Relaxed structures: amorphous SiO2/HfO2 with an oxide layer of 75% Na and 25% B

Each slab has the added oxide between SiO2 below and HfO2 above. Learned potentials melted, quenched and relaxed it. DFT then relaxed only its middle, for up to 12 steps.

A slab (B2Hf24Na6O102Si24), relaxed in r2SCAN:
158
Lattice="10.5 0 0 0 10.5 0 0 0 28" pbc="T T F"
O 4.412 6.795 5.13
O 7.144 5.593 5.231
O 6.762 8.245 5.269
O 9.366 8.758 5.278
O 7.743 0.365 5.464
O 1.712 7.989 5.46
Si 6.051 6.814 5.645
O 9.973 4.476 5.712
O 1.966 5.513 5.666
Si 2.872 6.86 5.85
Si 7.913 9.271 5.858
O 7.751 3.126 6.009
Si 8.308 4.665 6.035
O 5.55 1.588 6.139
Si 0.274 8.526 6.098
Si 7.18 1.645 6.339
Si 0.908 4.649 6.572
O 0.64 10.018 6.589
O 3.124 0.401 6.69
O 1.903 3.441 7.094
Si 4.538 0.977 7.257
O 5.881 6.712 7.257
O 10.245 7.582 7.297
O 8.402 5.485 7.432
O 3.268 7.054 7.428
O 7.734 9.245 7.507
Si 1.796 0.036 7.56
O 4.245 4.676 7.632
O 7.498 1.3 7.917
O 0.429 5.288 8.004
Si 4.544 6.226 8.015
Si 3.195 3.532 8.107
Si 9.655 6.299 8.082
O 5.365 10.351 8.108
O 4.045 2.17 8.215
O 1.057 1.199 8.454
Si 6.973 10.341 8.466
O 2.264 9.379 8.605
O 9.124 6.961 9.413
O 2.88 3.98 9.6
O 4.834 6.389 9.576
O 7.099 10.128 10
Si 0.763 1.24 10.088
Si 2.171 9.117 10.232
Na 7.621 3.135 10.339
O 9.717 1.045 10.569
O 1.063 2.677 10.724
O 1.217 7.859 10.658
O 1.605 0.041 10.779
O 7.187 6.17 10.86
Si 8.551 7.008 10.918
O 3.612 8.888 10.907
Si 2.167 3.826 11.034
Si 5.579 5.934 10.953
O 5.488 4.368 11.253
O 1.553 5.287 11.311
O 8.286 8.472 11.519
Si 7.265 9.709 11.556
O 9.745 6.353 11.748
Si 0.834 6.652 11.716
O 4.934 6.926 12.058
O 7.846 0.523 12.241
Si 9.299 1.25 12.171
Si 4.491 8.477 12.215
O 5.838 9.383 12.188
O 8.894 2.827 12.344
O 3.057 3.358 12.266
Hf 4.943 3.57 13.091
O 1.249 7.044 13.218
O 10.334 0.784 13.287
O 3.752 8.802 13.59
O 6.959 3.791 13.817
Si 8.549 3.4 13.883
Na 2.124 1.528 14.075
O 9.503 4.652 14.145
B 0.563 7.925 14.097
O 4.728 5.064 14.16
O 4.562 2.033 14.303
O 1.186 9.138 14.303
Na 2.569 5.342 14.676
O 9.949 7.593 14.725
O 8.072 9.919 14.729
Si 2.731 8.877 14.894
O 8.703 2.205 14.961
O 7.465 6.855 15.074
Na 5.497 0.173 15.309
Hf 9.634 0.534 15.282
Hf 6.443 5.231 15.421
B 4.121 2.443 15.603
O 2.744 7.447 15.629
O 2.943 3.118 15.672
O 3.028 10.241 15.679
Hf 9.451 5.871 15.775
Hf 7.823 8.58 16.138
O 0.66 1.474 16.402
O 0.775 5.349 16.443
O 8.052 4.665 16.489
O 4.942 2.053 16.625
O 5.272 5.503 16.843
O 6.058 8.946 16.845
O 9.111 10.007 17.098
O 1.135 8.804 17.206
Hf 1.558 3.501 17.42
O 9.004 7.342 17.352
Hf 1.952 0.209 17.515
Hf 1.958 6.869 17.506
O 2.785 4.986 18.052
O 2.731 2.055 18.218
O 3.625 7.386 18.389
O 3.667 10.244 18.365
Hf 10.107 8.765 18.541
Hf 4.695 1.703 18.639
Na 9.457 1.704 18.62
Hf 5.094 8.822 18.62
Hf 4.666 5.46 18.68
O 0.423 3.51 18.932
Na 8.563 5.348 18.891
O 5.997 0.162 19.128
O 5.514 3.568 19.064
O 0.677 7.121 19.057
O 0.611 10.49 19.052
O 6.003 7.01 19.155
O 9.857 1.814 20.749
O 9.856 5.313 20.749
O 9.855 8.813 20.749
O 4.603 1.815 20.773
O 4.602 5.314 20.772
O 4.602 8.814 20.773
O 1.885 1.807 20.958
O 7.13 1.816 20.956
O 1.884 5.309 20.955
O 7.129 5.314 20.957
O 1.885 8.81 20.958
O 7.127 8.815 20.959
Hf 0.771 0.059 21.237
Hf 0.77 3.558 21.234
Hf 0.77 7.059 21.234
Hf 6.015 0.065 21.254
Hf 6.015 3.564 21.255
Hf 6.015 7.063 21.254
Hf 8.607 1.813 22.337
Hf 8.607 5.312 22.336
Hf 8.606 8.813 22.336
Hf 3.35 1.808 22.356
Hf 3.349 5.308 22.354
Hf 3.35 8.808 22.356
O 4.645 0.062 22.728
O 9.898 0.063 22.704
O 4.646 3.562 22.73
O 9.901 3.56 22.705
O 4.646 7.06 22.729
O 9.899 7.064 22.703
O 2.202 0.058 22.777
O 7.459 0.066 22.771
O 2.203 3.558 22.772
O 7.461 3.565 22.773
O 2.202 7.058 22.772
O 7.46 7.063 22.771

A slab (B2Hf24Na6O102Si24), relaxed in r2SCAN:
158
Lattice="10.5 0 0 0 10.5 0 0 0 28" pbc="T T F"
O 4.008 6.889 5.138
O 0.987 2.714 5.276
O 1.86 5.415 5.264
O 1.375 8.033 5.322
O 0.278 0.039 5.469
O 5.607 4.732 5.508
O 6.736 7.254 5.523
Si 2.464 6.873 5.735
O 9.162 8.438 5.676
Si 5.41 6.345 5.832
O 5.872 1.86 5.859
Si 0.933 4.253 5.898
O 9.908 4.815 6.003
Si 0.179 8.973 5.975
Si 1.073 1.298 6.128
O 6.916 9.828 6.122
O 2.594 0.757 6.349
Si 6.163 3.413 6.326
O 7.766 3.491 6.344
Si 7.649 8.38 6.314
Si 6.219 0.589 6.856
Si 8.824 4.387 7.144
O 1.383 4.031 7.427
O 5.21 6.527 7.431
O 2.664 7.051 7.355
O 4.829 0.07 7.552
O 0.377 8.959 7.573
O 0.527 1.597 7.658
Si 3.307 0.58 7.804
O 5.564 3.476 7.826
O 8.032 5.595 7.824
O 7.77 8.082 7.924
O 7.292 1.156 7.968
Si 3.836 6.4 8.282
O 3.392 2.081 8.426
Si 0.557 3.048 8.406
O 9.531 3.603 8.384
O 3.46 4.846 8.404
Si 4.21 3.451 8.69
O 2.446 10.055 8.766
Si 7.863 6.8 8.882
Si 1.096 9.233 8.986
Si 7.504 0.777 9.529
O 9.224 6.783 9.709
O 4.042 6.978 9.767
O 1.19 7.794 9.764
O 1.061 3.288 9.928
O 8.328 9.923 9.949
O 6.649 6.694 9.986
O 0.323 10.221 9.988
O 6.058 0.587 10.213
O 8.361 2.003 10.163
O 4.538 3.502 10.253
Si 10.474 7.14 10.639
Si 5.314 7.242 10.772
Si 9.592 9.885 10.983
Na 3.287 5.153 11.111
O 5.254 8.787 11.098
Na 6.447 3.824 11.201
O 0.491 5.718 11.228
Si 0.714 4.053 11.371
O 9.917 8.384 11.595
Si 5.819 10.218 11.593
Si 8.881 2.085 11.715
Na 3.463 2.188 11.829
O 9.83 3.382 11.883
O 9.624 0.643 12.037
O 5.005 6.353 12.109
O 1.933 3.881 12.351
O 7.561 2.39 12.544
O 7.163 10.027 12.475
O 4.908 0.618 12.565
Hf 6.651 1.047 13.813
Si 4.77 6.424 13.798
O 4.478 4.838 14.176
O 3.419 7.157 14.248
Na 2.046 5.078 14.348
O 6.116 7.075 14.38
O 5.768 2.638 14.583
Na 10.291 9.809 14.828
O 9.044 7.654 14.91
O 8.282 1.465 14.971
Si 5.042 3.825 15.379
Na 8.176 3.827 15.448
O 0.818 7.032 15.436
O 6.493 10.126 15.399
B 9.974 6.82 15.525
Hf 7.219 8.177 15.601
O 1.94 9.764 15.742
Hf 2.685 7.865 16.11
O 6.081 4.761 16.201
O 3.96 3.116 16.343
O 9.444 5.748 16.272
O 1.044 1.38 16.386
B 2.02 0.396 16.499
O 4.494 8.644 16.623
Hf 7.588 0.794 16.672
O 8.725 9.556 16.719
O 3.74 5.961 17.161
O 7.156 7.217 17.289
O 9.08 2.299 17.351
O 2.971 0.581 17.497
O 6.337 2.21 17.616
Hf 5.829 5.823 17.896
Hf 0.563 2.228 18.114
O 0.971 5.631 18.072
O 2.34 8.232 18.081
Hf 4.21 2.25 18.167
Hf 9.495 5.74 18.28
O 2.295 3.268 18.473
O 7.556 4.716 18.506
Hf 4.018 9.178 18.455
Hf 9.248 9.533 18.624
Hf 2.744 5.298 18.69
O 7.878 0.471 18.77
Hf 7.881 2.75 18.872
O 0.099 0.48 19.012
O 4.792 4.158 19
O 9.802 7.6 18.993
O 4.873 0.509 19.092
O 9.969 3.816 19.075
O 5.021 7.451 19.089
O 3.64 2.269 20.7
O 8.89 2.272 20.689
O 3.64 5.768 20.7
O 8.894 5.774 20.686
O 3.636 9.276 20.701
O 8.89 9.283 20.686
O 0.922 2.273 20.891
O 6.168 2.27 20.894
O 0.922 5.771 20.888
O 6.168 5.773 20.886
O 0.919 9.275 20.893
O 6.166 9.273 20.887
Hf 5.051 0.522 21.183
Hf 10.306 0.525 21.174
Hf 5.055 4.021 21.18
Hf 10.307 4.021 21.171
Hf 5.054 7.522 21.181
Hf 10.309 7.522 21.169
Hf 2.392 2.27 22.286
Hf 7.645 2.271 22.276
Hf 2.391 5.768 22.284
Hf 7.644 5.773 22.271
Hf 2.39 9.272 22.287
Hf 7.643 9.273 22.272
O 8.939 0.525 22.649
O 8.939 4.024 22.642
O 8.941 7.525 22.639
O 1.244 0.523 22.707
O 3.687 0.521 22.662
O 6.498 0.52 22.705
O 1.244 4.022 22.707
O 3.688 4.018 22.656
O 6.499 4.026 22.702
O 1.246 7.519 22.702
O 3.689 7.521 22.656
O 6.5 7.524 22.7

A slab (B2Hf24Na6O102Si24), relaxed in r2SCAN:
158
Lattice="10.5 0 0 0 10.5 0 0 0 28" pbc="T T F"
O 7.545 0.778 5.164
O 10.329 0.141 5.28
O 1.851 8.677 5.392
O 4.796 1.503 5.508
O 2.401 5.958 5.61
O 2.276 0.732 5.658
O 6.737 3.185 5.676
Si 8.825 0.057 5.893
Si 6.364 1.635 5.921
O 4.416 7.71 5.893
O 8.548 8.969 5.888
Si 2.773 7.508 6.046
Si 1.202 10.078 5.986
O 6.147 5.694 6.088
O 2.776 3.269 6.168
Si 3.366 1.736 6.275
O 0.393 4.509 6.624
Si 2.027 4.667 6.578
Si 6.69 4.343 6.789
O 9.346 6.672 6.829
Si 5.548 6.995 6.85
Si 8.456 7.984 7.154
O 8.212 4.478 7.332
O 8.913 0.657 7.425
Si 9.656 5.201 7.44
O 6.854 7.806 7.362
O 6.475 1.238 7.504
O 2.497 7.604 7.645
O 0.888 9.844 7.576
O 3.584 1.217 7.791
O 5.593 3.934 7.931
O 2.55 5.073 8.066
O 4.798 6.534 8.21
Si 7.773 1.135 8.487
O 9.142 8.653 8.458
Si 3.217 6.475 8.556
Si 0.05 9.358 8.878
O 10.115 5.268 8.987
O 8.263 2.531 9.162
Si 4.004 1.033 9.341
Si 5.345 3.593 9.495
O 7.424 0.14 9.699
O 5.297 1.987 9.688
O 0.828 8.265 9.809
O 4.331 10.031 9.818
O 10.328 0.081 9.971
O 3.923 4.106 10.049
O 2.819 6.639 10.091
O 2.782 1.697 10.184
O 1.229 3.736 10.349
O 6.603 4.197 10.36
Si 0.003 4.752 10.44
Si 7.916 3.226 10.597
Si 2.706 3.218 10.715
Si 1.519 7.234 10.838
O 9.144 4.154 11.092
Si 7.32 0.441 11.307
O 0.451 6.064 11.282
Si 4.676 9.52 11.383
Na 6.587 6.496 11.527
Si 10.132 0.221 11.601
O 7.508 2.04 11.598
O 4.993 8.014 11.651
O 5.928 10.463 11.892
O 8.618 10.207 11.966
O 10.271 1.728 12.169
O 3.359 10.068 12.211
O 3.005 3.291 12.285
O 2.036 7.777 12.25
O 0.674 9.866 12.448
Si 2.116 9.284 12.868
O 7.866 6.815 13.379
B 2.332 3.403 13.459
O 0.962 3.577 13.477
Na 9.899 5.78 13.507
Si 10.266 2.462 13.65
O 8.955 3.368 13.871
Na 4.478 7.549 13.986
O 6.508 5.01 14.176
B 6.986 6.317 14.256
O 2.322 9.192 14.439
O 3.025 3.373 14.609
O 10.495 1.453 14.881
Na 8.413 8.482 14.879
Hf 7.477 3.569 15.17
O 2.814 6.507 15.222
O 6.117 2.174 15.267
O 6.465 7.108 15.305
O 10.389 7.094 15.401
Hf 1.643 7.968 15.907
Hf 2.99 4.717 16.042
Na 2.924 1.173 16.057
O 8.076 5.047 16.535
O 0.824 9.941 16.649
O 8.332 2.274 16.652
O 1.068 4.847 16.742
O 4.809 0.03 16.776
Hf 9.897 0.953 16.784
O 4.825 5.141 16.832
O 8.098 10.178 16.784
Hf 6.47 1.145 16.919
Hf 9.881 6.097 17.153
Hf 6.516 6.339 17.232
O 3.048 3.163 17.466
O 2.954 8.41 17.494
O 8.364 7.328 17.751
O 0.645 7.508 17.869
O 0.388 2.119 17.978
O 5.999 8.049 18.13
O 5.93 2.538 18.177
Hf 4.492 9.412 18.346
Na 8.099 3.57 18.534
Hf 1.243 3.824 18.536
Hf 7.925 9.124 18.526
Hf 1.21 9.29 18.543
Hf 4.663 3.981 18.57
O 10.05 4.996 18.89
O 9.791 10.136 18.879
O 6.27 5.241 18.971
O 6.41 10.435 18.955
O 2.867 5.037 19.084
O 2.83 10.439 19.056
O 1.11 3.914 20.66
O 4.611 3.913 20.657
O 8.113 3.915 20.655
O 1.103 9.165 20.652
O 4.612 9.164 20.652
O 8.122 9.165 20.652
O 1.11 1.192 20.847
O 4.611 1.189 20.848
O 8.113 1.192 20.844
O 1.109 6.44 20.849
O 4.61 6.438 20.849
O 8.111 6.441 20.844
Hf 2.858 0.078 21.136
Hf 6.364 0.076 21.134
Hf 9.861 0.073 21.138
Hf 2.858 5.324 21.142
Hf 6.361 5.325 21.139
Hf 9.859 5.323 21.14
Hf 1.11 2.658 22.242
Hf 4.612 2.66 22.239
Hf 8.113 2.659 22.238
Hf 1.107 7.912 22.237
Hf 4.611 7.911 22.236
Hf 8.113 7.911 22.235
O 2.861 3.954 22.615
O 6.362 3.953 22.61
O 9.857 3.951 22.614
O 2.857 9.204 22.604
O 6.363 9.204 22.604
O 9.861 9.203 22.615
O 2.86 1.512 22.663
O 6.362 1.511 22.662
O 9.861 1.508 22.665
O 2.859 6.765 22.664
O 6.361 6.763 22.663
O 9.858 6.759 22.665

A slab (B2Hf24Na6O102Si24), relaxed in r2SCAN:
158
Lattice="10.5 0 0 0 10.5 0 0 0 28" pbc="T T F"
O 3.939 5.173 5.331
O 6.318 6.711 5.308
O 8.316 8.392 5.487
O 9.181 1.003 5.628
O 1.421 1.264 5.562
O 1.202 4.577 5.626
O 3.978 0.631 5.763
O 8.992 4.563 5.825
O 10.44 6.802 5.834
O 5.67 9.144 5.795
O 0.269 9.429 5.763
O 6.534 1.057 5.987
Si 5.37 5.598 6
Si 0.126 0.5 6.146
Si 6.825 8.054 6.069
O 6.305 4.277 6.156
Si 2.709 4.539 6.219
Si 9.786 8.22 6.193
Si 10.389 5.257 6.307
Si 5.329 0.082 6.437
Si 2.78 1.459 6.431
O 3.137 3.019 6.516
Si 7.97 1.132 6.71
Si 7.769 4.099 6.814
O 8.038 2.604 7.345
O 4.993 6.322 7.4
O 2.613 5.385 7.603
O 7.034 8.044 7.698
O 0.086 0.824 7.758
O 9.595 8.329 7.808
O 8.042 10.459 7.821
O 2.591 0.856 7.932
O 10.423 5.112 7.942
O 5.168 0.045 8.06
O 7.86 4.992 8.164
Si 3.793 6.082 8.444
Si 8.206 8.943 8.387
Si 1.27 0.757 8.859
Si 9.235 4.966 9.034
O 4.421 4.935 9.434
O 3.277 7.267 9.379
Si 5.345 0.894 9.498
O 6.395 2.027 9.483
O 9.48 6.481 9.602
O 1.325 9.785 9.57
O 0.842 1.78 10.043
O 8.245 8.747 10.004
O 3.914 1.496 10.181
Na 8.37 1.94 10.356
O 8.972 4.211 10.456
Si 9.219 7.588 10.689
O 5.775 10.287 10.724
Si 4.955 5.007 10.939
O 6.567 5.1 10.969
Si 2.916 6.875 10.975
Si 1.32 9.221 11.094
Na 6.04 8.084 11.22
O 1.885 5.758 11.269
O 10.483 8.32 11.324
O 2.606 8.374 11.55
Si 3.839 2.254 11.621
Si 8.052 5.096 11.56
O 4.446 6.446 11.575
Si 0.961 1.54 11.675
O 4.403 3.757 11.773
O 8.363 6.729 11.792
O 1.336 0.015 12.044
O 2.273 2.399 12.112
Si 6.049 0.309 12.262
O 10.01 1.809 12.315
O 7.542 0.955 12.386
O 4.821 1.381 12.609
O 8.224 4.43 12.97
Na 1.924 4.579 13.175
Si 8.921 1.009 13.381
O 5.737 9.733 13.404
O 9.407 10.067 13.773
B 8.726 5.152 14.058
O 10.119 5.201 14.133
Na 9.345 7.877 14.239
O 8.779 2.019 14.602
O 7.947 5.901 14.828
Hf 4.894 0.853 14.888
O 3.258 2.001 14.88
Na 5.378 7.772 14.851
O 6.098 2.289 15.038
Na 0.537 0.145 15.282
B 0.272 5.119 15.361
O 1.592 5.373 15.375
O 6.51 0.086 16.291
Hf 7.603 2.012 16.3
O 9.959 4.754 16.419
O 4.008 7.185 16.582
O 6.719 7.603 16.637
O 4.037 0.493 16.7
O 9.293 7.701 16.686
O 9.023 0.456 16.825
O 4.283 4.051 16.776
Hf 2.954 2.27 16.864
O 7.346 3.977 16.89
O 1.198 1.4 17.004
Hf 7.961 5.921 16.963
Hf 2.903 5.603 17.081
Hf 7.857 9.253 17.16
O 1.88 3.798 17.731
O 1.023 9.343 17.785
O 1.258 6.176 18.118
Hf 10.452 0.531 18.247
O 6.538 2.02 18.162
Hf 5.184 7.54 18.232
Hf 5.251 0.371 18.317
Hf 5.634 3.904 18.256
Hf 0.076 4.218 18.325
Hf 0.081 7.746 18.292
O 6.456 5.802 18.362
O 6.531 9.263 18.598
O 4.034 2.213 18.72
O 9.601 2.451 18.676
O 9.204 5.819 18.701
O 3.966 5.842 18.813
O 4.041 9.234 18.803
O 9.162 9.31 18.811
O 5.194 0.563 20.413
O 10.443 0.562 20.411
O 5.194 4.068 20.413
O 10.444 4.072 20.409
O 5.194 7.569 20.412
O 10.445 7.569 20.41
O 2.666 0.572 20.606
O 7.915 0.573 20.606
O 2.666 4.072 20.607
O 7.915 4.072 20.605
O 2.666 7.571 20.605
O 7.918 7.57 20.606
Hf 3.78 2.322 20.899
Hf 9.029 2.323 20.895
Hf 3.781 5.823 20.896
Hf 9.032 5.822 20.893
Hf 3.782 9.322 20.895
Hf 9.032 9.322 20.894
Hf 1.196 0.569 21.995
Hf 6.446 0.569 21.997
Hf 1.195 4.071 21.995
Hf 6.446 4.071 21.997
Hf 1.196 7.57 21.995
Hf 6.447 7.57 21.996
O 2.343 2.321 22.423
O 5.153 2.321 22.37
O 7.594 2.323 22.422
O 10.403 2.323 22.365
O 2.343 5.821 22.42
O 5.153 5.825 22.369
O 7.595 5.819 22.421
O 10.402 5.823 22.367
O 2.343 9.321 22.419
O 5.153 9.322 22.368
O 7.594 9.32 22.419
O 10.402 9.321 22.367

A slab (B2Hf24Na6O102Si24), relaxed in r2SCAN:
158
Lattice="10.5 0 0 0 10.5 0 0 0 28" pbc="T T F"
O 1.486 5.811 5.068
O 2.027 2.975 5.324
O 1.448 0.438 5.362
O 0.643 8.482 5.424
O 9.312 0.175 5.742
O 3.98 1.221 5.739
O 10.128 4.132 5.821
Si 1.259 4.335 5.781
O 6.756 0.891 5.905
Si 1.515 7.2 5.977
O 5.111 9.277 5.985
Si 0.287 9.986 5.984
Si 2.407 1.551 6.058
O 3.102 7.544 6.191
Si 5.26 0.381 6.31
Si 8.188 0.898 6.717
Si 4.492 8.036 6.869
O 8.543 2.497 7.043
O 7.865 5.227 6.997
Si 9.067 4.085 7.076
O 5.612 6.841 7.064
O 1.867 4.511 7.284
O 0.76 6.857 7.383
O 0.387 9.993 7.607
O 2.063 1.444 7.688
O 5.217 0.581 7.91
Si 6.961 6.324 7.863
O 8.077 10.421 8.062
Si 0.943 5.465 8.204
O 10.018 4.666 8.327
O 7.754 7.709 8.296
O 4.125 8.691 8.325
Si 0.948 0.635 8.608
O 10.198 1.598 8.981
Si 7.754 9.168 9.027
Si 4.861 9.972 9.019
O 6.56 5.617 9.289
O 6.264 9.406 9.627
O 5.853 2.601 9.734
O 1.609 5.78 9.666
O 8.263 3.282 9.773
Na 4.183 3.918 9.839
B 7.113 2.425 9.918
O 1.496 0.203 10.011
Si 9.168 1.963 10.189
O 2.286 8.282 10.242
O 8.914 9.003 10.162
O 3.995 10.375 10.33
O 7.722 1.189 10.403
Si 2.537 9.772 10.765
Si 6.664 5.907 10.903
Si 1.657 6.925 10.851
O 5.273 6.724 11.181
O 8.044 6.715 11.22
O 0.129 7.236 11.346
Si 9.128 7.923 11.349
O 9.988 1.837 11.542
Na 5.354 1.366 11.601
O 6.626 4.659 11.962
O 2.748 6.517 11.999
O 4.256 3.375 12.054
O 2.261 9.917 12.325
Si 4.326 6.857 12.517
O 0.2 4.147 12.633
Si 0.127 2.608 12.8
O 8.901 8.665 12.754
O 1.656 1.955 12.921
Si 5.334 4.156 12.912
Na 2.393 4.355 13.022
O 4.679 8.256 13.213
Si 2.134 0.531 13.488
O 4.685 5.584 13.474
Na 9.663 5.768 13.538
O 9.827 2.06 14.14
O 3.597 0.584 14.18
O 5.816 3.232 14.185
Si 8.916 8.585 14.391
O 1.073 0.056 14.618
O 10.211 7.649 14.724
O 2.622 8.063 14.758
O 9.055 10.138 14.939
O 1.531 5.407 15.025
O 7.661 7.786 14.971
Hf 4.309 9.075 15.027
Si 10.175 0.808 15.101
O 3.22 3.673 15.152
Hf 4.501 2.11 15.371
O 5.683 0.29 15.539
B 2.604 4.797 15.607
Na 7.412 3.64 15.839
Hf 1.256 7.303 15.861
O 5.339 8.063 16.38
O 0.17 1.285 16.573
O 3.081 1.52 16.83
O 3.076 5.436 16.771
O 8.262 1.912 16.92
O 8 5.541 16.936
O 3.192 9.224 16.9
Hf 7.17 7.395 16.979
Hf 6.911 0.5 17.148
O 5.537 2.419 17.14
O 0.484 8.879 17.142
O 7.978 9.216 17.196
Hf 1.718 0.052 17.398
O 0.532 6.236 17.632
O 5.433 0.012 18.436
Hf 9.633 2.049 18.427
O 0.363 3.81 18.407
Hf 9.348 5.325 18.424
Hf 4.448 8.579 18.435
Hf 4.173 1.765 18.52
Hf 2.102 5.262 18.458
Hf 9.525 9.195 18.544
O 5.934 7.292 18.612
Na 5.604 5.063 18.819
O 0.317 0.315 18.855
O 8.669 7.264 18.866
O 2.954 0.182 19.042
O 8.299 0.345 19.001
O 3.211 3.593 18.987
O 8.326 3.649 19.028
O 2.988 7.099 18.992
O 4.322 1.918 20.645
O 9.569 1.928 20.634
O 4.326 5.421 20.643
O 9.571 5.425 20.637
O 4.326 8.913 20.648
O 9.573 8.922 20.638
O 1.795 1.913 20.829
O 7.041 1.928 20.837
O 1.796 5.413 20.831
O 7.044 5.43 20.842
O 1.8 8.912 20.836
O 7.044 8.925 20.84
Hf 2.912 0.164 21.128
Hf 8.156 0.177 21.12
Hf 2.912 3.665 21.123
Hf 8.157 3.678 21.122
Hf 2.914 7.161 21.126
Hf 8.159 7.177 21.126
Hf 0.322 1.916 22.217
Hf 5.573 1.923 22.231
Hf 0.323 5.413 22.221
Hf 5.573 5.423 22.233
Hf 0.324 8.914 22.222
Hf 5.575 8.92 22.235
O 1.467 0.163 22.645
O 4.276 0.17 22.607
O 6.719 0.174 22.65
O 9.526 0.177 22.591
O 1.471 3.662 22.644
O 4.279 3.673 22.6
O 9.529 3.673 22.593
O 1.468 7.16 22.645
O 4.276 7.165 22.608
O 9.527 7.171 22.599
O 6.722 3.674 22.653
O 6.721 7.177 22.659

A slab (B2Hf24Na6O102Si24), relaxed in r2SCAN:
158
Lattice="10.5 0 0 0 10.5 0 0 0 28" pbc="T T F"
O 3.78 10.468 5.016
O 1.109 0.936 5.095
O 9.047 0.356 5.305
O 6.567 9.819 5.275
O 8.426 7.992 5.433
Si 2.573 0.771 5.775
Si 8.095 9.594 5.807
Si 10.237 1.318 5.929
O 10.096 2.97 5.94
O 6.473 6.124 5.931
Si 5.128 10.182 5.94
O 3.135 2.263 6.114
O 8.878 5.301 6.179
Si 7.968 6.648 6.289
O 5.051 3.951 6.459
O 5.435 1.147 6.622
O 4.681 8.892 6.825
Si 4.541 2.48 6.91
Si 9.962 4.317 6.902
Si 5.628 5.337 7.082
O 0.673 5.413 7.181
O 2.347 10.496 7.211
O 8.275 9.634 7.419
O 10.433 0.871 7.484
O 2.32 7.533 7.6
O 4.578 6.407 7.69
Si 3.906 7.888 7.839
O 7.896 7.128 7.858
Si 0.96 6.769 8.075
O 10.276 7.886 8.063
Si 1.273 0.52 8.315
O 9.624 3.639 8.349
O 6.603 4.826 8.281
Si 8.754 8.41 8.371
O 4.354 2.448 8.516
O 1.869 1.813 9.028
O 2.555 4.268 9.148
O 4.181 8.619 9.298
O 0.918 9.904 9.434
Si 3.085 2.778 9.463
O 0.91 6.225 9.624
O 8.645 9.037 9.85
Si 9.32 3.308 9.889
Si 6.759 4.612 9.891
O 8.473 1.91 9.997
O 3.359 6.479 10.131
O 6.176 3.104 10.204
Si 2.18 5.416 10.216
O 6.576 0.212 10.366
O 8.332 4.519 10.355
Si 6.991 1.794 10.642
Si 3.642 7.942 10.684
O 6.065 5.747 10.787
O 0.063 3.041 10.905
Si 7.515 9.484 10.894
O 3.4 2.704 11.04
Si 1.195 9.794 11.024
O 2.392 8.767 11.274
O 6.935 8.118 11.382
O 1.513 0.79 11.499
O 2.145 4.905 11.727
Si 6.036 6.889 11.973
O 4.583 7.67 11.962
O 10.456 9.34 11.996
Si 0.652 2.042 12.064
O 6.977 1.857 12.279
Si 2.932 3.599 12.373
O 8.082 10.204 12.368
O 9.964 1.335 12.933
B 7.143 0.751 13.035
O 1.67 2.776 13.052
Si 9.653 10.24 13.076
O 4.104 3.928 13.331
O 6.407 6.431 13.418
Na 8.617 6.077 13.919
Na 3.894 6.024 13.96
O 6.653 0.48 14.185
O 0.092 5.194 14.158
Na 5.328 2.655 14.584
O 9.701 9.863 14.597
O 2.619 7.249 15.324
O 9.693 7.557 15.426
Na 0.068 3.212 15.47
Na 6.145 7.321 15.528
Hf 0.886 6.115 15.565
B 9.277 8.895 15.707
O 7.813 8.853 15.916
Na 0.994 0.212 16.111
O 1.982 4.441 16.062
Hf 7.103 0.383 16.267
O 8.547 1.659 16.358
O 5.61 1.661 16.529
O 5.057 8.916 16.941
O 4.591 5.899 17.042
O 9.791 9.292 17.031
O 10.01 5.692 17.11
O 7.265 5.917 17.096
Hf 3.342 7.772 17.122
Hf 8.669 7.265 17.421
O 1.905 9.024 17.45
O 0.403 2.079 17.511
Hf 3.176 4.497 17.613
O 3.359 2.441 17.853
O 2.088 6.33 17.96
O 7.076 0.261 18.262
Hf 8.902 2.116 18.322
Hf 5.41 2.111 18.485
O 7.173 3.047 18.488
Hf 5.923 5.913 18.615
O 7.193 7.705 18.83
Hf 5.803 9.242 18.804
Hf 0.453 9.427 18.78
Hf 0.462 5.47 18.864
Hf 1.685 2.079 18.984
O 4.805 4.157 19.083
O 9.996 7.428 19.131
O 9.717 3.869 19.249
O 1.935 4.135 19.193
O 4.556 7.472 19.165
O 1.839 0.213 19.343
O 4.657 0.385 19.305
O 9.617 0.448 19.285
O 0.495 2.191 20.894
O 5.748 2.192 20.9
O 0.498 5.687 20.892
O 5.747 5.693 20.9
O 0.497 9.188 20.894
O 5.75 9.188 20.898
O 3.222 2.194 21.096
O 8.468 2.192 21.087
O 3.22 5.695 21.094
O 8.47 5.695 21.087
O 3.22 9.196 21.096
O 8.472 9.192 21.088
Hf 4.336 0.444 21.387
Hf 9.585 0.444 21.376
Hf 4.336 3.946 21.385
Hf 9.584 3.943 21.374
Hf 4.334 7.446 21.386
Hf 9.586 7.443 21.375
Hf 1.749 2.193 22.48
Hf 7.002 2.191 22.482
Hf 1.748 5.691 22.48
Hf 7.003 5.693 22.481
Hf 1.747 9.192 22.482
Hf 7.004 9.19 22.482
O 0.456 0.443 22.849
O 0.455 3.944 22.848
O 0.454 7.443 22.849
O 2.896 0.444 22.911
O 5.71 0.442 22.856
O 8.151 0.442 22.903
O 2.897 3.943 22.908
O 5.708 3.946 22.857
O 8.149 3.943 22.9
O 2.894 7.443 22.909
O 5.708 7.448 22.856
O 8.151 7.441 22.905
